Relaxed point defects in Sr3SiO (Pnma)

Each is one defect in a periodic cell, named by the atoms that it adds and removes. Nearby atoms may have rearranged, and its site needn't be the most stable one. Unless it was free, the lattice is the bulk crystal's, which may come from another functional.

Sc in place of one Sr atom (O12ScSi12Sr35, charge +1), relaxed in r2SCAN+rVV10:
60
Lattice="-7.0991 0 7.1025 -7.0991 10.0459 0 -7.0991 -10.0459 -7.1025" pbc="T T T"
Sr -12.234 -4.719 -5.538
Sr -12.211 -0.267 -5.508
Sr -8.671 -4.87 -5.142
Sr -15.779 -0.168 -5.135
Sr -10.645 -7.534 -4.003
Sr -10.556 2.511 -3.93
Si -7.157 -7.545 -3.764
O -10.652 -5.066 -3.552
Si -6.949 -2.578 -3.622
Si -14.06 -2.467 -3.588
O -10.642 -0.009 -3.556
O -10.638 -10.004 -3.539
O -10.637 5.025 -3.54
Sr -10.691 -2.542 -3.185
Sr -12.643 -5.375 -1.977
Sr -5.539 -5.319 -1.994
Sr -12.621 0.267 -1.991
Sr -5.506 0.286 -1.973
Sr -9.112 -5.322 -1.556
Sr -16.195 0.31 -1.561
Sr -9.085 0.278 -1.567
Sr -9.082 4.737 -1.557
Sr -14.284 -2.503 -0.409
Sr -7.188 -2.514 -0.44
Sr -7.184 7.533 -0.391
Si -10.83 2.503 -0.082
Si -10.944 -7.537 -0.033
Si -10.524 -2.553 0.01
O -14.214 -0.02 -0.017
O -7.116 -0.016 -0.012
Si -3.769 2.52 -0.04
O -14.216 4.997 -0.015
O -7.104 5.075 -0.009
O -14.168 -9.596 0.064
O -14.173 -5.479 0.065
Si -17.579 -2.514 0.058
Si -10.464 7.576 0.055
Sr -7.044 2.516 0.36
Sc -13.9 -7.537 0.511
Sr -14.093 2.503 0.454
Sr -12.21 -4.751 1.606
Sr -12.22 -0.355 1.575
Sr -5.148 -0.318 1.58
Sr -12.208 5.375 1.559
Sr -15.765 -0.332 2
Sr -8.671 -0.284 1.992
Sr -15.755 5.332 1.999
Sr -8.66 5.326 2.002
Sr -10.646 2.517 3.078
O -10.647 0.011 3.545
Si -7.244 2.512 3.524
O -10.639 5.021 3.547
Si -14.043 7.554 3.544
Si -14.353 2.507 3.593
Sr -10.657 -2.494 3.994
Sr -10.634 7.544 3.97
Sr -5.539 0.346 5.114
Sr -12.616 4.761 5.113
Sr -9.048 0.456 5.543
Sr -9.059 4.56 5.545

Sc in place of one Sr atom (O12ScSi12Sr35, charge -1), relaxed in r2SCAN+rVV10:
60
Lattice="-7.0991 0 7.1025 -7.0991 10.0459 0 -7.0991 -10.0459 -7.1025" pbc="T T T"
Sr -12.269 -4.736 -5.49
Sr -12.249 -0.222 -5.486
Sr -8.705 -4.846 -5.163
Sr -15.804 -0.164 -5.145
Sr -10.588 -7.531 -3.989
Sr -10.604 2.513 -3.922
Si -7.154 -7.544 -3.713
O -10.658 -5.06 -3.551
Si -6.979 -2.568 -3.612
Si -14.096 -2.462 -3.591
O -10.651 -10.004 -3.533
O -10.658 -0.012 -3.547
O -10.65 5.028 -3.533
Sr -10.737 -2.538 -3.178
Sr -12.617 0.289 -1.963
Sr -12.618 4.701 -1.955
Sr -12.623 -5.428 -1.932
Sr -5.501 0.301 -1.941
Sr -9.091 -5.312 -1.583
Sr -16.192 0.287 -1.561
Sr -9.081 0.27 -1.581
Sr -9.063 4.749 -1.585
Sr -14.25 -2.514 -0.403
Sr -7.16 -2.512 -0.427
Sr -7.153 7.55 -0.372
Si -10.8 2.512 -0.057
Si -3.751 2.524 -0.051
Si -10.906 -7.535 -0.03
O -7.121 -5.04 -0.005
Si -10.557 -2.55 0.031
O -14.221 -0.024 -0.004
O -7.122 -0.011 0
O -7.112 5.08 0.006
O -14.193 -9.624 0.064
O -14.197 -5.433 0.064
Si -17.62 -2.516 0.071
Si -10.502 7.571 0.069
Sr -14.158 2.506 0.44
Sr -7.095 2.519 0.37
Sc -14.004 -7.532 0.486
Sr -12.248 -4.789 1.631
Sr -12.257 -0.331 1.607
Sr -5.179 -0.299 1.618
Sr -12.245 5.35 1.599
Sr -8.698 -4.717 1.97
Sr -15.806 -0.333 1.982
Sr -8.715 -0.288 1.972
Sr -8.706 5.338 1.974
Sr -10.659 2.52 3.114
Si -7.265 2.508 3.533
O -10.663 0.009 3.557
Si -14.337 2.509 3.603
O -10.653 5.03 3.559
Si -14.08 7.55 3.551
Sr -10.697 -2.499 3.982
Sr -10.677 7.552 3.967
Sr -5.526 0.387 5.149
Sr -12.603 4.752 5.156
Sr -9.049 0.424 5.531
Sr -9.051 4.596 5.522

Sc in place of one Sr atom (O12ScSi12Sr35, atomic moments summing to 0.4 μB), relaxed in r2SCAN+rVV10:
60
Lattice="-7.0991 0 7.1025 -7.0991 10.0459 0 -7.0991 -10.0459 -7.1025" pbc="T T T"
Sr -12.24 -4.723 -5.518
Sr -12.222 -0.247 -5.505
Sr -8.674 -4.867 -5.152
Sr -15.78 -0.156 -5.143
Sr -10.609 -7.534 -4.006
Sr -10.602 2.509 -3.946
Si -7.164 -7.546 -3.718
O -10.646 -5.064 -3.556
Si -6.959 -2.569 -3.624
Si -14.071 -2.467 -3.594
O -10.642 -0.014 -3.557
O -10.637 -10.006 -3.54
O -10.634 5.024 -3.544
Sr -10.713 -2.544 -3.178
Sr -12.623 -5.406 -1.959
Sr -12.61 0.279 -1.983
Sr -5.498 0.291 -1.962
Sr -12.619 4.71 -1.983
Sr -9.09 -5.333 -1.572
Sr -16.185 0.312 -1.564
Sr -9.075 0.284 -1.579
Sr -9.066 4.731 -1.575
Sr -14.267 -2.51 -0.413
Sr -7.182 -2.517 -0.442
Sr -7.172 7.542 -0.385
Si -10.803 2.507 -0.058
Si -10.907 -7.536 -0.04
Si -10.533 -2.552 0.013
O -14.207 -0.026 -0.016
O -7.11 -0.016 -0.01
Si -3.758 2.52 -0.046
O -14.204 4.998 -0.012
O -7.098 5.076 -0.007
O -14.175 -9.621 0.058
O -14.179 -5.446 0.058
Si -17.589 -2.517 0.059
Si -10.476 7.574 0.054
Sr -14.115 2.499 0.445
Sr -7.054 2.516 0.364
Sc -13.946 -7.534 0.48
Sr -12.218 -4.77 1.607
Sr -12.231 -0.348 1.586
Sr -5.156 -0.315 1.599
Sr -12.214 5.365 1.575
Sr -8.667 -4.726 1.978
Sr -15.777 -0.321 1.984
Sr -8.686 -0.282 1.977
Sr -8.672 5.324 1.985
Sr -10.652 2.516 3.098
O -10.647 0.006 3.548
Si -7.254 2.512 3.521
O -10.635 5.026 3.55
Si -14.054 7.549 3.543
Si -14.335 2.509 3.595
Sr -10.669 -2.502 3.986
Sr -10.645 7.549 3.969
Sr -5.522 0.378 5.131
Sr -12.603 4.76 5.125
Sr -9.043 0.441 5.538
Sr -9.049 4.58 5.535

Sc in place of one Sr atom (O12ScSi12Sr35, charge +1), relaxed in HSE06:
60
Lattice="-7.0991 0 7.1025 -7.0991 10.0459 0 -7.0991 -10.0459 -7.1025" pbc="T T T"
Sr -12.228 -4.709 -5.545
Sr -12.204 -0.265 -5.511
Sr -8.663 -4.873 -5.134
Sr -15.774 -0.168 -5.131
Sr -10.653 -7.537 -4.014
Sr -10.565 2.512 -3.935
Si -7.15 -7.546 -3.784
Si -6.937 -2.579 -3.631
Si -14.052 -2.464 -3.597
O -10.64 -0.009 -3.553
O -10.641 -10.01 -3.54
O -10.651 -5.07 -3.549
O -10.638 5.027 -3.54
Sr -10.694 -2.545 -3.171
Sr -12.644 -5.386 -1.976
Sr -5.546 -5.314 -2.001
Sr -12.625 0.269 -1.995
Sr -5.514 0.285 -1.983
Sr -16.205 0.316 -1.553
Sr -9.084 0.292 -1.566
Sr -9.088 4.721 -1.555
Sr -9.118 -5.327 -1.543
Sr -14.296 -2.487 -0.42
Sr -7.199 -2.513 -0.45
Sr -7.198 7.521 -0.397
Si -10.839 2.505 -0.088
Si -10.966 -7.535 -0.034
Si -10.519 -2.553 0.014
O -14.216 -0.007 -0.015
O -7.118 -0.018 -0.014
Si -3.783 2.514 -0.044
O -14.213 5.002 -0.01
O -7.107 5.066 -0.009
O -14.167 -9.584 0.071
O -14.174 -5.493 0.07
Si -17.569 -2.511 0.063
Si -10.453 7.573 0.059
Sr -7.035 2.512 0.369
Sc -13.897 -7.538 0.514
Sr -14.067 2.51 0.471
Sr -12.196 5.381 1.55
Sr -12.206 -4.753 1.605
Sr -12.216 -0.362 1.567
Sr -5.146 -0.331 1.574
Sr -15.756 -0.331 2.01
Sr -8.668 -0.286 1.998
Sr -15.746 5.339 2.01
Sr -8.651 5.323 2.013
Sr -10.649 2.519 3.075
O -10.649 0.015 3.543
Si -7.251 2.515 3.523
O -10.641 5.018 3.544
Si -14.033 7.548 3.538
Si -14.353 2.512 3.589
Sr -10.651 -2.489 4
Sr -10.64 7.536 3.978
Sr -5.54 0.352 5.116
Sr -12.622 4.756 5.105
Sr -9.052 0.462 5.548
Sr -9.066 4.559 5.547

Sc in place of one Sr atom (O12ScSi12Sr35, atomic moments summing to 0.3 μB), relaxed in HSE06:
60
Lattice="-7.0991 0 7.1025 -7.0991 10.0459 0 -7.0991 -10.0459 -7.1025" pbc="T T T"
Sr -12.236 -4.714 -5.525
Sr -12.216 -0.248 -5.505
Sr -8.664 -4.864 -5.146
Sr -15.773 -0.161 -5.139
Sr -10.611 -7.538 -4.018
Sr -10.606 2.511 -3.948
Si -7.14 -7.547 -3.743
O -10.644 -5.068 -3.557
Si -6.944 -2.574 -3.633
Si -14.065 -2.463 -3.602
O -10.64 -0.011 -3.555
O -10.639 -10.011 -3.544
O -10.635 5.025 -3.545
Sr -10.705 -2.546 -3.167
Sr -12.625 -5.419 -1.959
Sr -12.615 0.281 -1.985
Sr -5.503 0.294 -1.972
Sr -12.626 4.718 -1.987
Sr -9.101 -5.335 -1.556
Sr -16.195 0.317 -1.555
Sr -9.077 0.299 -1.577
Sr -9.072 4.716 -1.572
Sr -14.277 -2.497 -0.423
Sr -7.195 -2.519 -0.444
Sr -7.186 7.533 -0.396
Si -10.809 2.509 -0.071
Si -3.762 2.517 -0.054
Si -10.954 -7.532 -0.043
Si -10.528 -2.55 0.024
O -14.205 -0.014 -0.012
O -7.111 -0.02 -0.013
O -14.202 5.003 -0.009
O -7.1 5.07 -0.008
O -14.171 -9.615 0.064
O -14.178 -5.456 0.062
Si -17.583 -2.512 0.068
Si -10.468 7.571 0.062
Sr -7.048 2.512 0.369
Sc -13.948 -7.536 0.479
Sr -14.092 2.507 0.46
Sr -12.215 -4.768 1.606
Sr -12.225 -0.355 1.579
Sr -5.152 -0.328 1.591
Sr -12.208 5.375 1.566
Sr -8.658 -4.721 1.986
Sr -15.769 -0.321 1.993
Sr -8.68 -0.284 1.983
Sr -8.665 5.323 1.992
Sr -10.653 2.516 3.098
O -10.648 0.007 3.546
Si -7.264 2.511 3.539
O -10.639 5.024 3.546
Si -14.047 7.547 3.539
Si -14.341 2.511 3.601
Sr -10.662 -2.499 3.991
Sr -10.649 7.544 3.973
Sr -5.526 0.379 5.128
Sr -12.612 4.754 5.116
Sr -9.045 0.44 5.541
Sr -9.056 4.577 5.536

Sc in place of one Sr atom (O12ScSi12Sr35, charge -1), relaxed in HSE06:
60
Lattice="-7.0991 0 7.1025 -7.0991 10.0459 0 -7.0991 -10.0459 -7.1025" pbc="T T T"
Sr -12.265 -4.726 -5.501
Sr -12.238 -0.228 -5.489
Sr -8.694 -4.849 -5.157
Sr -15.797 -0.167 -5.142
Sr -10.593 -7.534 -4.006
Sr -10.604 2.516 -3.926
Si -7.14 -7.547 -3.745
O -10.658 -5.064 -3.551
Si -6.969 -2.574 -3.621
Si -14.086 -2.459 -3.595
O -10.654 -10.007 -3.537
O -10.654 -0.009 -3.544
O -10.65 5.03 -3.534
Sr -10.736 -2.539 -3.162
Sr -12.623 0.291 -1.968
Sr -12.626 4.702 -1.962
Sr -12.629 -5.435 -1.934
Sr -5.507 0.306 -1.95
Sr -9.104 -5.316 -1.566
Sr -16.205 0.291 -1.55
Sr -9.082 0.284 -1.577
Sr -9.07 4.735 -1.581
Sr -14.257 -2.503 -0.412
Sr -7.175 -2.513 -0.435
Sr -7.167 7.543 -0.381
Si -10.807 2.511 -0.067
Si -3.764 2.523 -0.053
Si -10.95 -7.531 -0.034
O -7.12 -5.037 -0.003
Si -10.555 -2.55 0.036
O -14.222 -0.013 -0.003
O -7.123 -0.015 -0.002
O -7.115 5.076 0.003
O -14.187 -9.613 0.073
O -14.195 -5.444 0.068
Si -17.612 -2.514 0.08
Si -10.496 7.568 0.076
Sr -7.088 2.517 0.374
Sc -13.994 -7.533 0.489
Sr -14.135 2.51 0.456
Sr -12.24 -4.782 1.626
Sr -12.254 -0.338 1.597
Sr -5.175 -0.309 1.611
Sr -12.237 5.357 1.587
Sr -8.686 -4.714 1.982
Sr -15.795 -0.332 1.992
Sr -8.706 -0.289 1.983
Sr -8.694 5.334 1.984
Sr -10.661 2.52 3.109
Si -7.274 2.511 3.546
Si -14.07 7.549 3.549
O -10.665 0.011 3.554
Si -14.339 2.511 3.604
O -10.656 5.028 3.555
Sr -10.69 -2.495 3.993
Sr -10.676 7.547 3.978
Sr -5.531 0.392 5.147
Sr -12.611 4.748 5.147
Sr -9.052 0.429 5.539
Sr -9.059 4.59 5.525
